Relaxed structures from a DFT study of Cl on O's site in a stack of orthorhombic Hf0.5Zr0.5O2 between TiN(111) electrodes with 5.6 more O per nm²

They can include metastable forms and reference structures, such as a clean host or a free molecule. Learned potentials proposed many of the starting structures, and made any amorphous part.

A periodic cell (ClHf36N60O161Ti80Zr36), relaxed in r2SCAN:
374
Lattice="15.1531 0 0 0 10.5307 0 -0.4786 1.3889 25.1728" pbc="T T T"
Ti 1.705 2.492 0.031
Ti 7.685 2.52 0.014
Ti 4.66 2.567 0.011
Ti 9.163 5.078 0.03
Ti 12.273 5.238 0.021
Ti 1.679 7.769 0.043
Ti 4.641 7.841 0.008
Ti 7.719 7.797 0.005
Ti 10.721 7.814 0.022
Ti 9.177 10.339 0.038
Ti 3.161 10.363 0.045
Ti 3.197 5.118 0.067
N 12.238 3.451 1.003
N 1.654 0.764 1.129
N 4.672 0.786 1.116
N 7.685 0.774 1.127
N 10.706 0.767 1.098
N 13.763 0.835 1.052
N 0.17 3.431 1.077
N 6.18 3.431 1.113
N 1.641 6.023 1.117
N 7.687 6.041 1.122
N 10.731 6.011 1.072
N 4.678 6.069 1.136
N 13.77 6.082 1.104
N 0.122 8.698 1.076
N 6.186 8.693 1.106
N 12.26 8.716 1.081
N 3.176 3.395 1.164
N 9.179 3.369 1.162
N 9.208 8.636 1.156
N 3.16 8.658 1.167
Ti 13.778 4.31 2.242
Ti 9.212 1.649 2.299
Ti 0.108 1.662 2.277
Ti 3.15 1.659 2.303
Ti 6.181 1.67 2.302
Ti 12.267 1.688 2.252
Ti 1.649 4.29 2.293
Ti 4.686 4.284 2.327
Ti 7.679 4.276 2.32
Ti 10.715 4.271 2.272
Ti 0.103 6.933 2.287
Ti 3.177 6.938 2.319
Ti 6.182 6.934 2.298
Ti 9.214 6.922 2.297
Ti 12.265 6.95 2.29
Ti 4.672 9.548 2.316
Ti 7.694 9.545 2.317
Ti 1.651 9.561 2.294
Ti 10.722 9.554 2.282
Ti 13.763 9.593 2.263
N 1.633 2.541 3.534
N 10.734 2.539 3.525
N 13.763 2.554 3.506
N 0.119 5.179 3.521
N 3.154 5.173 3.55
N 9.209 5.158 3.542
N 12.252 5.181 3.506
N 1.627 7.806 3.534
N 10.738 7.803 3.533
N 13.764 7.82 3.521
N 0.119 10.449 3.525
N 9.205 10.424 3.547
N 12.252 10.458 3.505
N 4.673 2.526 3.562
N 7.696 2.52 3.565
N 6.18 5.158 3.56
N 4.674 7.8 3.566
N 7.698 7.787 3.562
N 3.158 10.439 3.551
N 6.181 10.423 3.556
Ti 12.259 3.437 4.747
Ti 1.626 0.797 4.779
Ti 4.678 0.776 4.805
Ti 7.678 0.754 4.811
Ti 10.729 0.788 4.773
Ti 13.762 0.784 4.77
Ti 0.112 3.429 4.768
Ti 3.15 3.416 4.797
Ti 6.192 3.382 4.824
Ti 9.218 3.424 4.788
Ti 4.671 6.038 4.797
Ti 7.681 6.018 4.808
Ti 10.723 6.048 4.771
Ti 13.77 6.044 4.778
Ti 1.625 6.06 4.779
Ti 0.11 8.697 4.774
Ti 3.143 8.683 4.794
Ti 6.192 8.651 4.818
Ti 9.213 8.681 4.784
Ti 12.262 8.705 4.755
N 12.252 1.687 5.945
N 1.624 4.311 5.943
N 10.74 4.327 5.922
N 12.253 6.952 5.94
N 1.629 9.584 5.946
N 10.735 9.599 5.913
N 6.174 1.611 6.029
N 9.224 1.645 5.966
N 0.124 1.667 5.978
N 3.152 1.687 5.951
N 7.703 4.25 6.02
N 4.65 4.276 5.978
N 13.757 4.304 5.957
N 0.125 6.931 5.976
N 6.168 6.876 6.012
N 9.225 6.912 5.969
N 3.147 6.952 5.953
N 4.652 9.549 5.975
N 7.702 9.515 6.013
N 13.753 9.577 5.963
Ti 1.672 2.575 7.048
Ti 10.746 2.605 7.02
Ti 3.116 5.21 7.036
Ti 12.214 5.185 7.018
Ti 1.666 7.843 7.044
Ti 10.749 7.886 7.014
Ti 3.124 10.483 7.043
Ti 12.204 10.454 7.03
Ti 4.641 2.546 7.087
Ti 7.714 2.462 7.087
Ti 13.757 2.573 7.051
Ti 6.164 5.099 7.084
Ti 0.128 5.167 7.067
Ti 9.244 5.161 7.068
Ti 7.699 7.731 7.087
Ti 4.645 7.826 7.075
Ti 13.758 7.832 7.054
Ti 6.169 10.348 7.107
Ti 0.13 10.436 7.062
Ti 9.239 10.418 7.069
O 10.731 0.851 8.24
O 10.78 6.156 8.211
O 1.611 0.839 8.331
O 3.152 3.489 8.281
O 12.28 3.49 8.333
O 1.62 6.101 8.325
O 12.264 8.737 8.335
O 3.15 8.757 8.278
O 9.312 3.291 8.436
O 9.295 8.578 8.423
O 4.551 0.642 8.519
O 7.539 0.634 8.519
O 13.944 0.778 8.525
O 6.344 3.251 8.523
O -0.044 3.409 8.513
O 4.526 5.896 8.504
O 7.46 5.903 8.483
O 13.969 6.044 8.539
O 6.277 8.526 8.46
O -0.048 8.681 8.534
Hf 0.457 1.771 9.787
Hf 8.031 4.156 9.837
Hf 13.417 4.395 9.835
Hf 5.837 6.845 9.831
Hf 0.481 7.017 9.787
Hf 13.467 9.634 9.786
Hf 5.869 1.554 9.882
Hf 8.073 9.472 9.876
Hf 10.661 1.894 9.994
Hf 3.307 4.584 10.018
Hf 10.683 7.122 9.982
Hf 3.296 9.854 10.014
O 9.303 5.721 10.411
O 1.836 3.176 10.635
O 1.846 8.443 10.641
O 12.077 11 10.636
O 12.104 5.783 10.652
O 4.612 3.168 10.784
O 7.184 7.889 10.844
O 4.605 8.43 10.782
O 9.32 10.998 10.762
O 1.906 0.642 10.871
O 12.031 3.179 10.867
O 1.923 5.904 10.87
O 12.061 8.46 10.882
O 7.168 2.633 10.952
O 6.786 5.32 10.97
O 6.721 10.514 10.954
O 9.49 3.175 11.101
O 14.514 3.157 11.143
O 9.49 8.509 11.121
O 14.571 11.035 11.119
O 4.436 0.694 11.23
O 14.596 5.789 11.156
O 4.466 5.942 11.229
O 14.539 8.409 11.158
Zr 13.051 1.855 12.144
Zr 3.072 2.133 12.075
Zr 8.349 6.65 12.074
Zr 13.116 7.138 12.144
Zr 3.09 7.391 12.09
Zr 10.831 9.929 12.071
Zr 0.931 4.543 12.19
Zr 0.916 9.816 12.178
Zr 10.683 4.571 12.3
Zr 8.432 1.722 12.376
O 10.475 6.591 12.396
Zr 5.438 9.662 12.449
Zr 5.5 4.372 12.454
O 1.674 3.058 13.45
O 11.877 3.093 13.43
O 12.502 5.575 13.364
O 2.144 5.856 13.437
O 1.653 8.331 13.442
O 11.896 8.415 13.421
O 12.288 10.896 13.411
O 2.112 11.111 13.445
O 6.867 3.151 13.457
O 7.017 5.796 13.46
O 6.804 8.528 13.496
O 6.989 11.123 13.473
O 4.315 2.72 13.67
O 4.306 7.963 13.708
O 9.578 10.46 13.682
O 14.235 2.4 13.868
O 14.215 7.663 13.909
O -0.227 10.332 13.9
O -0.133 5.034 13.986
O 9.234 2.546 14.055
O 4.702 5.288 14.098
O 4.666 10.571 14.121
Cl 9.017 7.574 14.339
O 10.158 4.959 14.439
Hf 10.926 1.562 14.621
Hf 0.743 1.554 14.722
Hf 13.306 4.112 14.663
Hf 3.041 4.257 14.673
Hf 8.214 4.314 14.653
Hf 11.233 6.699 14.654
Hf 0.755 6.826 14.724
Hf 5.855 6.961 14.742
Hf 13.252 9.448 14.688
Hf 3.021 9.514 14.676
Hf 5.788 1.74 14.756
Hf 7.957 9.729 14.771
O 11.888 2.941 15.91
O 12.417 5.599 15.931
O 11.918 8.22 15.932
O 12.2 10.841 15.922
O 1.776 2.964 15.967
O 6.812 3.083 15.982
O 2.148 5.603 15.987
O 7.222 5.716 15.964
O 1.778 8.226 15.968
O 6.753 8.377 16.03
O 2.097 10.865 15.994
O 7.086 11.017 16.025
O 9.824 1.096 16.381
O 4.164 3.717 16.392
O 4.112 9.001 16.43
O 14.282 8.959 16.448
O -0.282 1.033 16.465
O 4.775 1.155 16.546
O 14.281 3.654 16.457
O -0.193 6.343 16.518
O 4.831 6.422 16.507
O 9.106 9.124 16.521
O 9.114 3.76 16.57
O 10.03 6.458 16.628
Zr 10.839 4.604 17.134
Zr 13.21 1.924 17.229
Zr 5.821 4.633 17.232
Zr 13.269 7.215 17.244
Zr 8.253 7.268 17.243
Zr 10.828 9.847 17.233
Zr 3.116 1.982 17.305
Zr 8.2 2.007 17.259
Zr 0.75 4.578 17.268
Zr 3.145 7.232 17.281
Zr 0.74 9.848 17.302
Zr 5.732 9.88 17.304
O 11.834 3.217 18.458
O 12.242 5.844 18.453
O 7.186 5.917 18.523
O 11.872 8.486 18.48
O 12.199 11.125 18.526
O 1.772 3.278 18.588
O 6.807 3.286 18.577
O 2.121 5.891 18.579
O 1.787 8.527 18.586
O 6.808 8.542 18.596
O 2.083 11.176 18.596
O 7.15 11.165 18.553
O 9.176 2.53 19.035
O 14.258 2.541 18.95
O 9.855 5.144 18.959
O -0.29 5.195 18.992
O 4.753 5.215 18.982
O 9.207 7.843 19.008
O 4.178 7.869 19.021
O 14.277 7.857 18.977
O 9.825 10.45 18.991
O -0.295 10.457 19.044
O 4.727 10.486 19.036
O 4.148 2.597 19.052
Hf 13.158 4.277 19.697
Hf 10.899 6.894 19.7
Hf 0.707 1.684 19.833
Hf 5.829 1.689 19.785
Hf 10.857 1.669 19.767
Hf 3.124 4.318 19.837
Hf 8.227 4.312 19.792
Hf 0.727 6.919 19.78
Hf 5.843 6.934 19.768
Hf 13.171 9.537 19.774
Hf 8.18 9.565 19.808
Hf 3.124 9.556 19.853
O 11.841 3.001 21.038
O 12.207 5.628 20.962
O 11.809 8.26 21.029
O 7.121 5.598 21.077
O 7.123 10.876 21.095
O 12.207 10.945 21.131
O 1.701 2.995 21.181
O 6.764 3.003 21.191
O 2.086 5.638 21.176
O 6.797 8.236 21.209
O 1.687 8.264 21.182
O 2.125 10.886 21.185
O 9.73 6.277 21.308
O 14.212 3.64 21.351
O 4.744 6.292 21.408
O -0.327 6.354 21.422
O 9.755 11.543 21.415
O 4.768 11.577 21.448
O 9.216 3.642 21.472
O 9.203 8.915 21.502
O 14.144 8.978 21.455
O -0.306 11.553 21.531
O 4.125 3.662 21.555
O 4.129 8.89 21.561
Zr 8.207 1.939 22.238
Zr 10.826 9.822 22.226
Zr 3.157 1.94 22.266
Zr 13.269 2.067 22.341
Zr 10.847 4.686 22.285
Zr 3.153 7.126 22.309
Zr 8.227 7.114 22.276
Zr 0.599 9.8 22.27
Zr 0.469 4.694 22.357
Zr 5.706 4.685 22.384
Zr 5.698 9.93 22.395
Zr 13.246 7.229 22.48
O 11.698 6.258 23.324
O 14.04 5.463 23.605
O 11.821 3.182 23.732
O 11.829 8.763 23.727
O -0.314 3 23.828
O 9.559 5.303 23.801
O 7.013 5.817 23.759
O -0.278 8.379 23.825
O 7.157 10.998 23.787
O 5.702 3.188 23.903
O 1.42 5.678 23.93
O 4.201 5.713 23.853
O 5.697 8.467 23.924
O 1.198 10.892 23.939
O 4.2 10.953 23.865
O 13.295 11.146 23.88
O 8.636 2.846 24.006
O 2.708 2.963 23.982
O 8.698 8.178 23.99
O 2.693 8.263 23.971
O 10.202 10.885 23.963
Ti 13.367 3.988 25.078
Ti -0.361 6.6 25.102
Ti 13.289 9.216 25.103
Ti -0.32 11.87 25.146
Ti 11.754 11.861 25.149
Ti 10.161 3.9 25.165
Ti 5.671 6.582 25.168
Ti 5.696 11.84 25.158

A periodic cell (ClHf36N60O161Ti80Zr36), relaxed in r2SCAN:
374
Lattice="15.1531 0 0 0 10.5307 0 -0.4786 1.3889 25.1728" pbc="T T T"
Ti 1.704 2.49 0.029
Ti 7.688 2.514 0.014
Ti 10.641 2.504 -0.001
Ti 4.662 2.563 0.014
Ti 9.165 5.074 0.029
Ti 12.277 5.234 0.024
Ti 1.681 7.767 0.044
Ti 4.641 7.837 0.01
Ti 7.721 7.793 0.006
Ti 10.723 7.81 0.023
Ti 9.178 10.335 0.04
Ti 3.162 10.359 0.047
Ti 3.197 5.115 0.067
N 12.239 3.447 1.005
N 1.655 0.763 1.128
N 4.672 0.783 1.117
N 7.686 0.77 1.128
N 10.707 0.761 1.101
N 13.763 0.832 1.053
N 0.17 3.43 1.076
N 6.182 3.427 1.112
N 1.64 6.02 1.115
N 7.689 6.037 1.122
N 10.732 6.008 1.071
N 4.678 6.064 1.136
N 13.771 6.079 1.111
N 0.122 8.695 1.074
N 6.188 8.689 1.105
N 12.262 8.712 1.082
N 3.176 3.392 1.163
N 9.18 3.366 1.164
N 9.21 8.633 1.157
N 3.161 8.656 1.168
Ti 13.778 4.306 2.244
Ti 9.212 1.645 2.3
Ti 0.11 1.66 2.277
Ti 3.15 1.657 2.301
Ti 6.182 1.667 2.303
Ti 12.268 1.686 2.253
Ti 1.649 4.287 2.291
Ti 4.686 4.281 2.325
Ti 7.679 4.272 2.32
Ti 10.716 4.269 2.274
Ti 0.105 6.932 2.29
Ti 3.178 6.934 2.317
Ti 6.183 6.93 2.299
Ti 9.216 6.918 2.297
Ti 12.265 6.947 2.291
Ti 4.672 9.544 2.315
Ti 7.696 9.541 2.318
Ti 1.652 9.559 2.294
Ti 10.723 9.55 2.284
Ti 13.764 9.59 2.263
N 1.633 2.539 3.533
N 10.736 2.537 3.525
N 13.765 2.553 3.507
N 0.119 5.177 3.519
N 3.154 5.17 3.547
N 9.211 5.156 3.542
N 12.253 5.18 3.509
N 1.627 7.804 3.532
N 10.74 7.801 3.534
N 13.765 7.819 3.522
N 0.12 10.448 3.522
N 3.158 10.438 3.549
N 9.205 10.421 3.548
N 12.254 10.456 3.505
N 4.673 2.523 3.561
N 7.697 2.518 3.565
N 6.182 5.155 3.558
N 4.674 7.795 3.563
N 7.699 7.783 3.562
N 6.182 10.421 3.555
Ti 1.627 0.794 4.778
Ti 4.68 0.77 4.806
Ti 7.679 0.754 4.809
Ti 10.73 0.787 4.769
Ti 13.763 0.786 4.766
Ti 0.113 3.432 4.766
Ti 3.15 3.415 4.794
Ti 6.19 3.38 4.819
Ti 9.221 3.422 4.788
Ti 12.26 3.437 4.75
Ti 4.672 6.029 4.793
Ti 7.686 6.015 4.806
Ti 10.726 6.046 4.772
Ti 13.771 6.043 4.78
Ti 1.625 6.056 4.78
Ti 0.113 8.696 4.772
Ti 3.14 8.681 4.789
Ti 6.191 8.651 4.813
Ti 9.213 8.677 4.786
Ti 12.265 8.704 4.756
N 12.255 1.688 5.944
N 1.625 4.313 5.938
N 10.738 4.329 5.927
N 12.257 6.951 5.943
N 1.633 9.586 5.942
N 10.741 9.596 5.909
N 6.175 1.605 6.031
N 9.221 1.647 5.963
N 0.125 1.666 5.974
N 3.154 1.685 5.956
N 7.707 4.246 6.012
N 4.649 4.272 5.972
N 13.757 4.305 5.96
N 0.128 6.929 5.975
N 3.145 6.946 5.954
N 6.165 6.867 6.008
N 9.228 6.914 5.972
N 4.648 9.547 5.963
N 7.702 9.513 6.015
N 13.757 9.578 5.962
Ti 1.67 2.582 7.041
Ti 10.744 2.599 7.013
Ti 3.119 5.199 7.033
Ti 12.211 5.188 7.022
Ti 1.663 7.851 7.045
Ti 10.755 7.886 7.017
Ti 3.127 10.475 7.047
Ti 12.205 10.458 7.027
Ti 7.707 2.469 7.086
Ti 4.649 2.553 7.088
Ti 13.763 2.573 7.054
Ti 6.171 5.082 7.084
Ti 0.131 5.163 7.07
Ti 9.236 5.17 7.073
Ti 7.688 7.722 7.087
Ti 4.646 7.838 7.061
Ti 13.767 7.832 7.056
Ti 6.157 10.327 7.107
Ti 0.135 10.434 7.057
Ti 9.254 10.419 7.057
O 10.733 0.856 8.233
O 10.785 6.17 8.224
O 1.61 0.851 8.311
O 3.154 3.488 8.282
O 12.276 3.483 8.343
O 1.626 6.104 8.322
O 3.158 8.755 8.287
O 12.285 8.755 8.329
O 9.311 3.294 8.437
O 7.5 5.86 8.447
O 6.181 8.513 8.398
O 9.312 8.607 8.392
O 4.557 0.63 8.533
O 7.524 0.633 8.533
O 13.964 0.781 8.516
O 6.327 3.234 8.518
O -0.03 3.412 8.508
O 4.55 5.877 8.502
O 13.971 6.051 8.537
O -0.022 8.681 8.533
Hf 0.488 1.775 9.779
Hf 8.046 4.18 9.849
Hf 13.424 4.419 9.835
Hf 5.811 6.868 9.833
Hf 0.51 7.021 9.796
Hf 13.501 9.637 9.774
Hf 5.899 1.529 9.882
Hf 8.167 9.521 9.861
Hf 10.703 1.945 9.972
Hf 3.326 4.572 10.024
Hf 10.678 7.117 10.011
Hf 3.349 9.831 10.036
O 9.337 5.694 10.433
O 7.389 7.798 10.543
O 1.859 3.166 10.646
O 1.893 8.421 10.648
O 12.125 11.025 10.599
O 12.111 5.807 10.679
O 9.385 11.039 10.741
O 1.952 0.628 10.85
O 4.624 3.143 10.786
O 4.676 8.422 10.823
O 7.17 2.644 10.944
O 12.048 3.221 10.869
O 1.936 5.884 10.873
O 12.106 8.461 10.877
O 6.776 5.344 10.974
O 6.825 10.527 11.037
O 9.491 3.161 11.104
O 14.536 3.18 11.13
O 9.56 8.577 11.118
O 14.611 11.053 11.115
O 4.493 0.665 11.247
O 14.607 5.803 11.157
O 4.466 5.93 11.238
O 14.578 8.423 11.165
Zr 10.904 9.955 12.029
Zr 13.081 1.882 12.124
Zr 3.099 2.113 12.08
Zr 8.276 6.69 12.088
Zr 3.121 7.384 12.128
Zr 0.935 4.537 12.181
Zr 13.141 7.152 12.159
Zr 0.942 9.812 12.166
Zr 8.408 1.667 12.339
Zr 10.633 4.596 12.289
O 10.409 6.616 12.421
Zr 5.518 4.338 12.451
Zr 5.526 9.63 12.505
O 6.67 8.081 13.043
O 6.861 3.027 13.438
O 1.682 3.057 13.443
O 11.897 3.136 13.413
O 12.458 5.622 13.377
O 2.146 5.846 13.44
O 1.643 8.327 13.44
O 11.901 8.44 13.416
O 12.353 10.917 13.398
O 2.129 11.112 13.442
O 7.073 5.647 13.508
O 9.671 10.537 13.615
O 7.083 10.971 13.602
O 4.312 2.704 13.699
O 4.247 7.956 13.818
O 14.237 2.425 13.877
O 9.277 2.583 13.945
O 14.216 7.687 13.929
O -0.206 10.333 13.906
O -0.155 5.055 13.955
O 4.722 5.282 14.087
O 4.686 10.55 14.138
Cl 8.969 7.804 14.277
O 10.085 5.01 14.424
Hf 10.962 1.592 14.526
Hf 8.196 4.258 14.641
Hf 11.149 6.735 14.638
Hf 0.74 1.558 14.712
Hf 13.293 4.152 14.652
Hf 3.049 4.262 14.662
Hf 0.761 6.829 14.716
Hf 5.918 6.953 14.678
Hf 3.01 9.513 14.678
Hf 13.262 9.461 14.688
Hf 5.789 1.688 14.751
Hf 8.336 10.036 15.118
O 11.844 2.952 15.905
O 12.369 5.623 15.914
O 11.889 8.244 15.937
O 6.795 8.5 15.884
O 12.162 10.883 15.915
O 1.75 2.983 15.963
O 6.773 3.119 15.969
O 2.141 5.618 15.979
O 7.235 5.74 15.974
O 1.752 8.239 15.969
O 2.078 10.88 15.997
O 9.605 0.92 16.125
O 7.028 11.107 16.14
O 4.125 3.751 16.42
O -0.3 1.043 16.457
O 4.73 1.167 16.538
O 9.135 3.689 16.545
O 14.248 3.683 16.459
O -0.211 6.345 16.5
O 4.85 6.465 16.507
O 4.066 9.025 16.475
O 14.246 8.979 16.474
O 9.981 6.454 16.596
O 9.158 9.053 16.71
Zr 10.831 4.616 17.126
Zr 13.205 1.954 17.209
Zr 5.786 4.667 17.216
Zr 8.214 7.237 17.248
Zr 13.258 7.207 17.232
Zr 3.089 1.992 17.303
Zr 8.119 2.064 17.309
Zr 0.746 4.586 17.263
Zr 3.139 7.232 17.273
Zr 10.922 9.838 17.282
Zr 0.734 9.855 17.301
Zr 5.696 9.874 17.29
O 12.216 5.847 18.445
O 11.818 3.22 18.457
O 7.163 5.904 18.534
O 6.786 8.527 18.547
O 11.866 8.477 18.497
O 12.197 11.13 18.517
O 1.751 3.283 18.592
O 6.798 3.284 18.564
O 2.104 5.89 18.569
O 1.769 8.526 18.585
O 2.067 11.179 18.597
O 7.148 11.156 18.602
O 14.244 2.539 18.942
O 9.826 5.142 18.94
O 9.176 2.531 19.028
O -0.309 5.199 18.979
O 4.734 5.213 18.979
O 14.261 7.847 18.977
O 4.155 7.858 19.031
O 4.716 10.476 19.044
O 9.827 10.461 18.976
O 4.132 2.59 19.06
O 9.162 7.803 19.065
O -0.302 10.454 19.052
Hf 13.148 4.279 19.694
Hf 10.874 6.882 19.719
Hf 0.692 1.686 19.836
Hf 5.805 1.674 19.803
Hf 10.853 1.672 19.784
Hf 3.112 4.312 19.839
Hf 8.214 4.315 19.813
Hf 0.716 6.916 19.777
Hf 5.821 6.932 19.769
Hf 13.183 9.528 19.794
Hf 8.168 9.552 19.791
Hf 3.109 9.551 19.854
O 11.84 2.995 21.044
O 12.185 5.614 20.958
O 11.8 8.252 21.033
O 7.104 5.596 21.083
O 7.114 10.86 21.114
O 12.198 10.94 21.127
O 1.694 2.992 21.183
O 6.763 2.997 21.183
O 2.073 5.636 21.168
O 6.786 8.236 21.184
O 1.676 8.261 21.183
O 2.118 10.884 21.186
O 14.212 3.634 21.339
O 9.712 6.257 21.319
O -0.342 6.349 21.417
O 4.73 6.29 21.408
O 9.747 11.542 21.415
O 9.214 3.631 21.47
O 9.19 8.92 21.502
O 14.14 8.973 21.463
O -0.314 11.547 21.532
O 4.758 11.575 21.459
O 4.118 3.659 21.555
O 4.118 8.887 21.562
Zr 8.194 1.927 22.242
Zr 10.818 9.817 22.227
Zr 3.144 1.94 22.269
Zr 13.27 2.068 22.349
Zr 10.841 4.674 22.299
Zr 3.138 7.122 22.309
Zr 8.212 7.123 22.269
Zr 0.599 9.8 22.277
Zr 0.459 4.694 22.355
Zr 5.693 4.687 22.395
Zr 5.687 9.925 22.402
Zr 13.241 7.228 22.496
O 11.689 6.256 23.324
O 14.037 5.458 23.605
O 11.819 3.177 23.735
O 11.831 8.765 23.723
O -0.317 2.997 23.822
O 9.558 5.287 23.81
O 7.014 5.82 23.757
O -0.276 8.377 23.825
O 7.157 10.996 23.793
O 5.703 3.183 23.901
O 1.423 5.679 23.922
O 4.203 5.705 23.851
O 5.701 8.459 23.922
O 1.201 10.894 23.938
O 4.2 10.945 23.869
O 13.296 11.143 23.88
O 8.635 2.837 24.006
O 2.708 2.961 23.983
O 8.698 8.172 23.986
O 2.692 8.262 23.97
O 10.201 10.881 23.963
Ti 13.367 3.984 25.081
Ti -0.367 6.6 25.101
Ti 13.288 9.206 25.103
Ti -0.32 11.869 25.147
Ti 5.673 6.58 25.168
Ti 5.697 11.839 25.16
Ti 11.754 11.856 25.15
